Relaxed structures: amorphous SiO2/HfO2 with an oxide layer of 50% Nd and 50% Ta

Each slab has the added oxide between SiO2 below and HfO2 above. Learned potentials melted, quenched and relaxed it. DFT then relaxed only its middle, for up to 12 steps.

A slab (Hf24Nd4O112Si24Ta4), relaxed in r2SCAN:
168
Lattice="10.5 0 0 0 10.5 0 0 0 30" pbc="T T F"
O 4.05 3.231 5.469
O 6.595 4.036 5.542
O 1.349 4.02 5.722
O 7.47 6.649 5.732
O 6.12 1.372 5.879
O 5.039 7.69 5.887
O 3.249 5.728 5.952
Si 5.555 2.891 6.054
O 9.084 4.483 6.14
O 6.96 9.418 6.089
Si 2.902 4.169 6.202
Si 7.578 5.099 6.306
Si 6.583 7.89 6.369
O 8.576 0.774 6.56
Si 0.034 3.964 6.706
Si 3.808 7.034 6.716
Si 7.029 0.372 6.815
O 2.605 8.134 6.826
O 0.008 2.388 7.094
O 0.534 10.145 7.058
Si 9.966 0.881 7.37
O 5.448 2.96 7.66
Si 1.488 8.949 7.712
O 2.979 3.756 7.793
O 6.995 5.216 7.841
O 0.316 5.029 7.898
O 6.71 7.757 7.993
O 4.504 6.445 8.09
O 0.514 7.755 8.268
O 6.599 0.377 8.439
Si 4.164 3.02 8.617
Si 6.077 6.374 8.56
O 2.411 9.719 8.797
O 9.461 0.794 8.9
Si 0.559 6.25 8.909
O 3.743 1.508 9.026
Si 2.57 0.608 9.687
O 1.201 1.494 9.772
O 9.692 6.021 9.784
O 1.859 6.125 9.884
Si 6.657 0.431 10.021
O 4.351 3.827 10.03
O 6.235 6.284 10.132
Si 10.196 1.147 10.304
O 6.487 2.064 10.419
O 6.011 9.622 10.74
O 8.06 0.44 10.889
O 9.406 2.49 10.904
O 2.979 0.406 11.232
Si 7.888 2.033 11.313
Si 9.621 6.29 11.363
O 10.055 7.845 11.433
O 10.406 10.468 11.421
Si 1.951 6.07 11.51
Si 4.313 3.923 11.654
Si 6.516 6.144 11.708
O 8.144 5.901 11.944
O 2.954 4.846 12.031
O 0.448 5.541 12.036
O 5.601 4.847 12.157
O 2.413 7.457 12.192
Si 6.611 9.157 12.236
Si 9.8 9.197 12.264
O 4.144 2.453 12.398
O 6.131 7.58 12.403
O 8.212 9.074 12.571
Si 2.934 1.22 12.656
O 7.542 2.378 12.827
O 1.739 2.144 13.239
O 6.134 10.352 13.207
O 0.127 9.183 13.651
O 2.792 10.368 13.657
Ta 2.3 8.312 14.019
Ta 6.765 1.392 14.311
Nd 1.916 4.503 14.409
O 1.195 6.774 14.415
O 3.844 7.596 14.745
Nd 0.685 0.756 14.912
O 8.268 0.66 15.051
O 3.942 4.079 15.098
O 5.196 0.899 15.309
O 6.708 3.002 15.402
O 0.377 3.179 15.493
O 1.614 8.951 15.726
Nd 10.105 7.574 15.876
O 9.31 5.374 15.979
Hf 5.235 3.796 16.452
O 9.76 9.852 16.524
O 2.562 5.938 16.717
Hf 4.16 7.168 16.718
Ta 9.642 3.753 16.804
O 5.687 5.799 16.822
Si 8.509 0.367 16.863
O 1.577 1.148 16.929
O 4.142 9.266 16.858
O 6.948 10.135 16.937
O 8.869 1.999 16.985
Ta 4.977 0.397 17.113
O 4.225 2.214 17.294
Nd 1.647 9.451 18.018
O 0.404 7.283 18.099
O 0.444 3.91 18.243
Hf 2.289 2.203 18.407
O 8.418 4.458 18.364
O 5.697 7.708 18.463
O 8.621 0.148 18.58
O 3.351 0.399 18.614
O 3.114 7.49 18.59
O 8.236 7.533 18.599
O 5.754 4.011 18.659
O 2.991 4.13 18.686
Hf 1.845 5.85 18.675
Hf 6.853 5.831 18.712
O 5.874 0.568 18.89
Hf 7.091 9.258 19.028
O 0.866 1.487 19.629
O 0.317 9.235 19.934
Hf 9.758 7.527 19.975
Hf 4.407 4.197 20.126
Hf 9.521 4.174 20.055
Hf 9.757 0.516 20.197
O 0.374 5.756 20.169
Hf 4.441 7.597 20.182
Hf 4.433 0.321 20.287
O 5.652 5.905 20.323
O 3.61 2.28 20.507
O 5.724 9.194 20.542
O 8.748 2.336 20.614
O 8.325 5.734 20.578
O 3.122 5.833 20.574
O 8.389 9.235 20.653
O 3.184 9.257 20.67
O 4.381 0.535 22.293
O 9.629 0.536 22.287
O 4.378 4.032 22.294
O 9.627 4.033 22.289
O 4.376 7.53 22.288
O 9.625 7.531 22.282
O 1.851 0.535 22.487
O 7.098 0.531 22.484
O 1.848 4.033 22.488
O 7.097 4.03 22.486
O 1.844 7.533 22.477
O 7.096 7.532 22.476
Hf 2.965 2.284 22.778
Hf 8.213 2.282 22.771
Hf 2.962 5.784 22.771
Hf 8.212 5.782 22.765
Hf 2.962 9.282 22.769
Hf 8.212 9.281 22.764
Hf 0.375 0.531 23.874
Hf 5.626 0.529 23.878
Hf 0.373 4.032 23.877
Hf 5.625 4.031 23.879
Hf 0.373 7.532 23.869
Hf 5.625 7.53 23.872
O 9.576 2.284 24.249
O 4.326 5.785 24.249
O 9.574 5.787 24.245
O 4.328 9.28 24.244
O 9.577 9.283 24.239
O 1.518 2.283 24.301
O 4.327 2.285 24.258
O 6.77 2.279 24.298
O 1.517 5.785 24.295
O 6.77 5.783 24.293
O 1.519 9.279 24.294
O 6.771 9.278 24.294

A slab (Hf24Nd4O112Si24Ta4), relaxed in r2SCAN:
168
Lattice="10.5 0 0 0 10.5 0 0 0 30" pbc="T T F"
O 5.556 5.339 5.496
O 2.915 6.08 5.523
O 3.831 10.454 5.535
O 4.749 7.971 5.617
O 6.627 9.704 5.639
O 1.243 9.675 5.77
O 7.293 3.114 6.048
Si 4.431 6.442 6.001
O 9.223 9.119 6.038
Si 5.069 9.499 6.075
O 1.045 4.351 6.157
O 0.517 7.113 6.155
Si 2.395 0.167 6.333
O 1.891 1.73 6.388
Si 1.555 5.878 6.412
O 9.864 2.401 6.46
Si 6.113 4.17 6.494
Si 0.204 8.68 6.547
Si 7.862 9.688 6.716
Si 0.844 2.901 6.893
Si 8.362 2.306 7.026
O 4.822 3.277 6.967
O 8.015 0.734 7.205
O 4.457 6.346 7.616
O 5.171 9.845 7.674
O 6.718 4.893 7.833
O 2.683 10.059 7.82
O 7.599 8.615 7.931
O 1.917 5.953 7.994
O 0.293 8.938 8.154
Si 4.509 2.993 8.546
O 8.348 3.036 8.496
O 0.941 3.118 8.506
O 3.85 1.557 8.745
Si 3.371 5.82 8.678
Si 4.021 10.445 8.656
Si 7.117 3.914 9.077
O 3.652 4.265 9.096
O 0.318 0.651 9.282
O 5.877 2.955 9.403
Si 7.632 8.697 9.569
Si 0.131 9.59 9.587
Si 0.842 2.128 9.811
O 3.281 6.906 9.915
O 3.777 9.597 10.045
O 7.034 7.318 10.134
O 9.197 8.934 10.118
O 6.802 9.91 10.248
O 7.628 4.791 10.332
O 1.271 8.788 10.515
Si 2.872 8.321 10.572
O 2.149 1.95 10.68
O 10.172 2.638 10.798
O 7.929 1.555 11.23
Si 7.45 6.152 11.207
Si 6.695 0.537 11.438
O 5.238 1.144 11.434
Si 9.463 1.582 11.784
O 10.178 0.125 11.892
O 8.704 6.723 12.026
Nd 3.233 0.88 12.226
O 6.195 5.825 12.206
O 3.084 8.266 12.171
Nd 9.957 8.446 12.59
O 6.96 10.476 12.968
O 9.538 2.19 13.274
Si 5.787 5.429 13.709
O 3.309 2.34 13.89
O 5.508 3.837 13.891
Hf 3.079 7.8 14.106
O 4.438 6.324 14.159
O 10.166 4.782 14.313
O 1.173 7.495 14.327
O 3.572 9.79 14.28
O 8.952 9.578 14.493
Hf 7.312 0.554 14.772
Si 4.527 2.852 14.751
O 6.846 5.936 14.786
Ta 9.659 3.126 14.92
O 7.901 2.408 15.203
O 5.288 1.366 15.251
O 0.676 2.123 15.528
O 6.125 9.501 15.61
Si 9.509 9.52 16.017
Ta 4.348 10.133 15.958
O 4.142 3.671 16.097
Nd 0.173 6.149 16.071
O 0.566 10.003 16.088
O 3.728 8.182 16.217
Nd 6.073 7.178 16.294
O 8.62 0.267 16.648
O 2.783 0.784 16.617
Si 1.104 0.985 16.576
O 9.145 8.012 16.578
O 9.528 4.125 16.701
O 1.885 6.325 17.843
O 0.375 1.38 18.008
Hf 4.21 3.983 18.022
O 4.745 9.793 17.982
O 4.647 6.148 18.067
O 7.417 6.412 18.063
O 6.311 4.218 18.185
O 5.038 2.124 18.394
Hf 8.484 4.465 18.365
O 9.806 6.18 18.383
Hf 3.242 7.731 18.404
O 7.475 9.393 18.381
O 2.292 9.555 18.447
O 8.171 2.411 18.512
O 2.6 2.72 18.463
O 9.909 9.413 18.516
Ta 8.677 0.587 18.689
Hf 3.395 0.852 18.78
Ta 8.667 7.819 18.806
Hf 6.025 5.909 19.734
Hf 1.007 2.66 19.787
Hf 6.379 2.708 19.821
Hf 0.877 5.971 19.757
Hf 5.949 9.485 19.797
O 9.972 4.088 19.858
Hf 0.906 9.557 19.877
O 7.183 0.714 19.969
O 1.942 7.693 20.043
O 1.957 4.409 20.125
O 7.248 7.708 20.144
O 4.653 7.82 20.056
O 9.844 0.744 20.246
O 1.947 0.84 20.228
O 4.772 4.243 20.198
O 4.627 0.509 20.33
O 7.432 4.463 20.268
O 9.895 7.75 20.306
O 0.539 2.497 21.906
O 5.789 2.497 21.904
O 0.54 5.998 21.908
O 5.79 5.999 21.906
O 0.543 9.492 21.911
O 5.791 9.495 21.907
O 3.262 2.505 22.1
O 8.512 2.496 22.098
O 3.261 6.008 22.102
O 8.513 6 22.102
O 3.262 9.503 22.101
O 8.514 9.497 22.101
Hf 9.628 0.748 22.389
Hf 4.377 0.753 22.388
Hf 9.627 4.249 22.389
Hf 4.377 4.256 22.388
Hf 9.631 7.749 22.393
Hf 4.38 7.754 22.39
Hf 1.792 2.504 23.49
Hf 7.04 2.497 23.489
Hf 1.792 6.004 23.494
Hf 7.042 5.998 23.491
Hf 1.795 9.502 23.495
Hf 7.043 9.497 23.491
O 8.187 0.747 23.913
O 0.496 0.753 23.863
O 2.938 0.755 23.913
O 5.745 0.751 23.863
O 8.187 4.246 23.912
O 0.496 4.254 23.864
O 2.938 4.255 23.914
O 5.746 4.252 23.862
O 0.501 7.748 23.869
O 5.75 7.749 23.864
O 8.192 7.749 23.919
O 2.944 7.756 23.921

A slab (Hf24Nd4O112Si24Ta4), relaxed in r2SCAN:
168
Lattice="10.5 0 0 0 10.5 0 0 0 29" pbc="T T F"
O 7.792 6.409 5.034
O 9.318 0.576 5.148
O 5.131 6.697 5.142
O 4.4 3.028 5.224
O 6.5 4.325 5.187
O 0.735 9.336 5.172
O 9.634 3.344 5.318
O 1.735 3.892 5.409
O 2.828 7.731 5.431
O 7.236 1.981 5.473
O 10.344 5.91 5.525
Si 6.416 5.857 5.609
Si 8.843 1.992 5.808
Si 5.953 2.95 5.789
O 9.013 8.357 5.788
Si 0.259 4.372 5.929
Si 9.833 9.723 5.884
Si 9.035 6.769 5.99
Si 2.049 9.017 6.029
Si 3.193 3.701 6.138
O 2.794 10.474 6.137
Si 3.943 6.858 6.245
O 3.531 5.275 6.619
O 6.294 5.914 7.238
O 3.059 2.506 7.26
O 9.304 1.963 7.377
O 5.747 2.725 7.378
Si 2.815 0.906 7.489
O 4.352 7.884 7.481
O 1.593 8.544 7.512
O 9.842 10.011 7.484
O 0.318 4.396 7.556
O 8.743 6.346 7.562
Si 10.226 0.905 8.211
O 1.346 0.961 8.18
Si 7.461 5.685 8.34
O 3.918 0.04 8.375
O 7.516 4.09 8.657
Si 4.309 9.001 8.662
O 1.956 6.142 8.835
Si 6.005 3.408 8.854
Si 1.751 7.779 8.909
Si 0.856 4.874 9.002
O 5.046 4.596 9.338
O 5.746 8.972 9.317
O 7.183 6.71 9.543
O 3.155 8.285 9.64
O 9.659 0.83 9.74
O 10.134 5.534 9.841
O 0.465 8.049 9.815
O 6.003 2.199 9.923
O 1.519 3.772 9.974
Si 6.897 8.18 10.155
O 8.106 9.219 10.167
Nd 4.233 6.127 10.739
Si 10.43 6.829 10.767
Si 8.795 0.023 10.881
O 7.559 0.881 11.505
Si 6.207 1.785 11.475
Si 2.07 3.599 11.539
O 6.063 7.681 11.462
O 9.141 7.237 11.573
O 2.393 2.034 11.744
O 3.364 4.498 11.782
O 1.221 6.561 11.778
O 4.862 1.02 12.023
O 9.728 10.043 12.11
O 6.521 3.113 12.384
O 0.987 4.157 12.661
Si 3.431 1.329 12.793
Si 1.022 5.702 13.199
Hf 9.515 8.363 13.189
O 2.655 0.016 13.363
O 4.523 6.901 13.398
Ta 6.362 7.26 13.382
O 7.593 8.755 13.367
O 7.12 5.596 13.564
O 10.094 6.244 13.796
O 3.755 2.337 14.007
O 0.891 8.525 14.011
Ta 7.035 3.526 14.187
O 1.945 6.096 14.491
Si 1.665 9.878 14.519
O 6.853 1.771 14.758
O 8.829 3.554 14.864
O 0.497 0.323 15.124
O 6.164 7.819 15.257
O 5.74 4.125 15.434
O 9.155 8.285 15.4
Nd 8.706 0.45 15.524
O 2.733 9.189 15.608
Nd 3.947 6.826 15.666
Hf 0.257 6.854 15.698
Hf 4.231 2.748 15.856
O 8.837 6.011 16.35
O 3.161 4.251 16.473
O 3.455 1.015 16.582
O 0.625 5.065 16.639
Ta 7.63 7.535 16.558
Hf 9.455 3.904 16.7
O 7.678 9.525 17.132
O 8.713 2.01 17.212
O 6.081 6.357 17.192
O 1.212 7.756 17.275
Ta 3.028 9.931 17.451
O 4.151 8.287 17.583
O 5.129 2.751 17.791
O 0.698 2.86 17.797
O 7.963 4.228 18.142
Hf 2.036 4.421 18.152
Hf 5.842 4.675 18.285
O 8.147 7.523 18.389
O 1.478 10.393 18.483
O 3.884 5.532 18.652
O 4.097 0.005 18.941
Hf 8.138 2.236 19.179
O 0.797 5.768 19.166
Hf 8.013 9.485 19.152
O 6.764 0.708 19.272
Hf 4.775 7.336 19.337
Hf 1.092 7.711 19.257
O 9.445 0.614 19.39
Hf 0.795 1.631 19.357
Hf 4.942 1.635 19.441
O 2.634 2.9 19.621
Nd 8.737 5.811 19.724
O 6.286 5.877 19.762
O 6.365 3.204 19.932
O 2.912 8.165 19.915
O 9.828 8.43 19.915
O 6.307 8.618 19.916
O 9.786 3.215 19.958
O 1.09 7.165 21.545
O 4.591 7.166 21.545
O 8.092 7.166 21.547
O 1.09 1.913 21.553
O 4.588 1.914 21.553
O 8.089 1.915 21.555
O 1.091 4.44 21.743
O 4.587 4.44 21.74
O 8.089 4.442 21.743
O 1.09 9.692 21.743
O 4.595 9.693 21.742
O 8.093 9.694 21.739
Hf 2.838 3.323 22.035
Hf 6.338 3.326 22.032
Hf 9.839 3.325 22.034
Hf 2.842 8.577 22.026
Hf 6.343 8.577 22.026
Hf 9.841 8.577 22.029
Hf 1.091 0.66 23.137
Hf 4.593 0.661 23.136
Hf 8.092 0.661 23.136
Hf 1.091 5.913 23.13
Hf 4.589 5.913 23.128
Hf 8.09 5.914 23.13
O 2.838 1.954 23.511
O 6.336 1.958 23.509
O 9.842 1.956 23.509
O 2.839 7.206 23.498
O 6.34 7.209 23.5
O 9.843 7.207 23.502
O 2.841 4.763 23.56
O 6.338 4.768 23.554
O 9.839 4.766 23.558
O 2.843 10.011 23.556
O 6.345 10.014 23.558
O 9.839 10.012 23.561

A slab (Hf24Nd4O112Si24Ta4), relaxed in r2SCAN:
168
Lattice="10.5 0 0 0 10.5 0 0 0 30" pbc="T T F"
O 3.676 7.601 5.477
O 3.082 10.198 5.611
O 5.307 5.463 5.692
O 2.122 2.226 5.774
O 2.661 4.949 5.767
O 0.123 4.007 5.969
O 5.762 9.239 5.984
Si 3.829 6.07 6.074
O 0.396 0.261 6.202
O 7.866 4.524 6.226
O 7.292 7.121 6.217
Si 4.127 9.036 6.156
Si 1.979 0.696 6.349
O 8.884 2.026 6.327
Si 1.704 3.715 6.33
O 8.358 9.813 6.281
Si 6.698 5.622 6.573
Si 7.172 8.71 6.65
Si 9.169 3.607 6.651
Si 9.377 0.523 6.779
O 3.804 6.419 7.657
O 4.008 9.13 7.773
O 2.336 0.606 7.944
O 1.901 3.538 7.933
O 6.119 5.39 8.125
O 9.402 3.874 8.236
O 7.287 8.563 8.284
O 9.405 0.626 8.406
O 8.967 6.445 8.52
Si 4.685 5.792 8.848
Si 3.455 10.267 8.768
Si 9.754 5.168 9.141
O 0.86 5.498 9.193
Si 8.414 7.812 9.194
O 4.608 0.813 9.291
Si 2.013 4.358 9.32
O 3.579 4.764 9.546
O 9.719 8.727 9.465
O 5.01 7.114 9.706
Si 9.794 10.321 9.761
O 2.902 9.651 10.187
O 0.702 0.332 10.339
O 6.87 1.793 10.405
O 7.554 7.426 10.527
O 9.492 2.36 10.6
O 1.393 3.48 10.566
Si 5.438 1.066 10.672
O 9.518 4.847 10.714
Si 6.069 6.821 10.891
O 8.675 0.008 10.955
O 5.965 5.223 11.034
Si 8.255 1.548 11.2
Si 10.398 3.56 11.217
Si 1.873 10.263 11.3
O 4.717 2.259 11.544
O 5.728 10.275 11.653
O 5.375 7.652 12.12
O 2.663 0.869 12.237
O 1.165 9.248 12.342
Si 3.568 2.131 12.701
Si 5.938 9.035 12.712
O 8.101 2.084 12.76
O 10.357 3.447 12.82
Nd 6.369 4.136 12.849
O 2.768 3.518 12.928
O 7.739 5.886 12.971
O 7.438 8.62 13.155
O 10.433 0.911 13.394
Si 9.572 2.277 13.672
Si 8.152 7.234 13.688
O 9.713 7.74 13.723
Ta 10.479 9.516 13.873
O 4.491 2.135 14.08
O 5.17 9.394 14.106
O 4.745 4.864 14.437
Ta 2.878 4.085 14.795
O 8.856 10.122 14.81
O 9.213 2.725 15.13
O 1.267 9.443 15.211
O 2.034 5.609 15.257
O 7.666 6.858 15.26
O 1.761 2.56 15.382
O 6.592 0.729 15.943
Hf 5.258 2.252 16.019
Ta 5.214 9.628 15.978
O 3.897 0.549 16.156
Hf 1.781 0.727 16.367
O 6.59 3.676 16.413
Nd 5.562 5.785 16.391
O 9.864 5.804 16.445
O 3.804 3.711 16.52
Si 8.714 6.932 16.547
O 4.003 8.264 16.501
Ta 8.473 0.009 16.61
O 9.502 8.353 16.581
O 10.293 0.724 16.73
Nd 1.101 7.268 16.72
O 6.857 8.907 16.66
Nd 10.243 3.233 17.188
O 8.212 1.682 17.803
O 7.711 6.709 17.828
O 1.967 1.949 17.977
O 1.941 9.914 18.049
O 5.124 2.096 18.139
O 1.671 4.523 18.289
O 5.242 9.934 18.296
O 5.24 4.654 18.421
Hf 6.955 3.249 18.538
O 8.636 4.284 18.459
O 8.496 9.755 18.459
Hf 3.36 3.398 18.613
Hf 3.509 8.748 18.589
O 2.405 7.154 18.742
O 5.09 7.372 18.725
Hf 6.863 8.526 18.811
O 10.34 6.81 19.136
O 10.382 1.875 19.532
Hf 1.528 0.726 19.767
Hf 1.426 5.742 19.85
Hf 8.754 5.796 19.788
Hf 8.794 0.716 19.855
Hf 5.182 0.799 19.885
O 6.938 1.853 20.043
Hf 5.393 5.866 20.011
O 3.388 1.906 20.06
O 7.119 7.083 20.223
O 6.898 4.526 20.339
O 3.444 4.803 20.288
O 3.47 9.78 20.321
O 6.779 9.828 20.384
O 10.459 10.007 20.39
O 10.351 4.643 20.474
O 1.662 0.55 22.014
O 5.162 0.553 22.008
O 8.653 0.552 22.01
O 1.664 5.802 22.018
O 5.167 5.805 22.02
O 8.656 5.803 22.022
O 1.667 3.273 22.207
O 5.163 3.276 22.212
O 8.662 3.276 22.21
O 1.665 8.523 22.209
O 5.168 8.522 22.213
O 8.664 8.523 22.21
Hf 3.415 4.389 22.5
Hf 6.913 4.393 22.503
Hf 10.415 4.39 22.499
Hf 3.417 9.637 22.494
Hf 6.915 9.639 22.494
Hf 10.414 9.638 22.495
Hf 1.664 1.8 23.597
Hf 5.163 1.799 23.597
Hf 8.661 1.802 23.596
Hf 1.666 7.053 23.602
Hf 5.167 7.052 23.606
Hf 8.664 7.053 23.606
O 3.417 0.503 23.967
O 6.91 0.506 23.968
O 10.407 0.505 23.966
O 3.412 2.945 24.026
O 6.913 2.948 24.026
O 10.415 2.946 24.019
O 3.415 5.755 23.976
O 6.912 5.756 23.984
O 10.416 5.756 23.973
O 3.416 8.197 24.024
O 6.918 8.201 24.028
O 10.415 8.198 24.024

A slab (Hf24Nd4O112Si24Ta4), relaxed in r2SCAN:
168
Lattice="10.5 0 0 0 10.5 0 0 0 29" pbc="T T F"
O 2.317 4.683 5.01
O 4.77 3.497 5.203
O 10.159 4.002 5.173
O 4.715 6.122 5.281
O 7.372 3.883 5.562
Si 3.841 4.795 5.603
O 1.594 2.268 5.784
Si 1.159 3.825 5.799
O 6.919 7.622 5.814
O 6.469 1.469 6.036
Si 6.066 3.047 6.087
Si 8.874 3.632 6.124
O 2.811 0.039 6.156
O 8.157 9.908 6.157
Si 5.41 7.195 6.291
O 8.982 2.022 6.418
O 4.389 8.449 6.359
O 9.612 7.793 6.571
Si 7.846 0.887 6.713
Si 8.081 8.376 6.698
Si 2.26 1.358 6.933
Si 3.17 9.232 7.05
O 3.602 4.779 7.202
O 1.856 8.238 7.216
O 1.033 4.197 7.385
O 8.996 4.578 7.447
O 3.384 2.216 7.745
O 5.712 3.369 7.658
Si 0.318 7.854 7.692
O 5.585 6.609 7.806
O 1.217 0.791 8.035
Si 4.162 3.597 8.144
O 7.768 0.681 8.299
Si 10.361 4.846 8.299
O 7.567 8.204 8.258
O 3.718 9.927 8.426
O 0.245 6.421 8.465
O 10.392 9.069 8.668
Si 6.721 6.961 8.927
Si 0.676 10.349 9.235
O 7.575 5.672 9.395
O 5.573 1.039 9.621
Si 7.156 1.414 9.617
O 7.523 2.981 9.575
O 4.144 3.822 9.737
Si 4.133 0.326 9.751
O 9.859 4.327 9.751
Si 8.224 4.347 10.127
O 1.767 9.565 10.123
O 10.252 0.743 10.19
O 5.996 7.529 10.247
O 3.102 1.5 10.288
Si 3.335 2.999 10.915
O 7.784 0.802 10.99
O 4.122 9.769 11.015
O 3.241 7.397 11.146
Si 2.704 8.945 11.249
O 2.078 3.92 11.296
Si 9.286 0.42 11.445
O 8.047 4.417 11.702
O 9.324 9.376 11.9
Ta 5.188 7.391 11.971
O 4.171 2.791 12.338
Nd 2.098 5.74 12.517
O 9.848 1.333 12.689
O 4.587 5.878 12.74
O 1.98 9.002 12.669
O 7.079 7.307 12.875
O 10.254 6.543 13.042
Hf 8.918 7.998 13.208
O 4.88 8.687 13.284
O 2.236 1.561 13.623
Nd 8.734 4.768 13.746
Si 3.458 2.699 13.802
Ta 0.353 1.744 14.248
O 0.186 3.634 14.211
O 2.73 4.088 14.23
Nd 2.956 9.797 14.458
O 8.304 9.305 14.712
O 0.547 10.314 14.943
O 4.438 2.098 14.976
O 8.371 6.747 15.117
Nd 6.116 7.95 15.097
O 3.564 7.802 15.343
O 9.235 1.472 15.425
O 5.372 10.076 15.53
O 7.902 3.902 15.704
O 1.288 2.278 16.001
Hf 1.537 4.312 16.006
Ta 9.46 10.018 16.077
O 0.053 5.653 16.217
O 3.151 5.416 16.357
Si 9.356 6.73 16.434
Ta 4.88 0.955 16.571
O 9.982 8.248 16.559
Si 3.459 6.939 16.683
O 3.083 0.655 16.789
Hf 8.315 2.568 16.901
O 7.891 0.048 17.254
O 5.02 7.158 17.308
O 6.18 2.21 17.406
O 10.487 0.32 17.645
O 2.336 7.452 17.728
O 8.454 6.572 17.765
Hf 1.594 1.668 17.932
O 10.028 3.041 17.921
O 2.101 3.684 17.949
O 5.191 10.439 18.339
O 7.678 3.427 18.846
Si 6.177 2.846 18.966
O 1.969 10.351 18.998
O 4.999 3.854 19.11
Hf 7.307 10.357 19.213
Hf 5.21 7.163 19.313
O 3.283 1.918 19.417
O 8.861 8.97 19.446
Hf 2.101 7.106 19.64
Hf 10.429 10.296 19.602
O 8.795 1.144 19.686
Hf 3.066 3.942 19.668
O 3.776 5.88 19.654
Hf 8.4 6.795 19.737
Hf 9.481 3.225 19.825
Hf 3.72 10.487 19.809
O 6.609 5.899 19.939
O 3.714 8.453 19.934
O 6.19 1.615 20.069
O 0.672 1.865 20.089
O 9.378 5.209 20.138
O 6.394 8.694 20.104
O 1.427 5.227 20.163
O 0.814 8.536 20.237
O 2.488 3.498 21.775
O 7.739 3.495 21.779
O 2.484 7.006 21.773
O 7.736 6.995 21.777
O 2.49 10.497 21.771
O 7.741 10.49 21.779
O 5.215 3.497 21.973
O 10.463 3.498 21.967
O 5.211 6.997 21.97
O 10.459 6.999 21.967
O 5.216 10.496 21.972
O 10.464 10.498 21.966
Hf 1.081 1.748 22.256
Hf 6.331 1.746 22.265
Hf 6.327 5.248 22.263
Hf 1.077 5.25 22.258
Hf 1.08 8.748 22.255
Hf 6.329 8.746 22.262
Hf 3.743 3.496 23.359
Hf 8.995 3.495 23.36
Hf 3.74 6.998 23.358
Hf 8.993 6.997 23.359
Hf 3.743 10.495 23.357
Hf 8.998 10.494 23.358
O 2.452 1.749 23.728
O 7.704 1.748 23.734
O 7.702 5.248 23.733
O 2.448 5.252 23.729
O 7.702 8.746 23.735
O 2.451 8.753 23.729
O 4.892 1.746 23.785
O 10.144 1.745 23.78
O 4.889 5.247 23.785
O 10.142 5.247 23.782
O 4.891 8.745 23.785
O 10.144 8.747 23.782
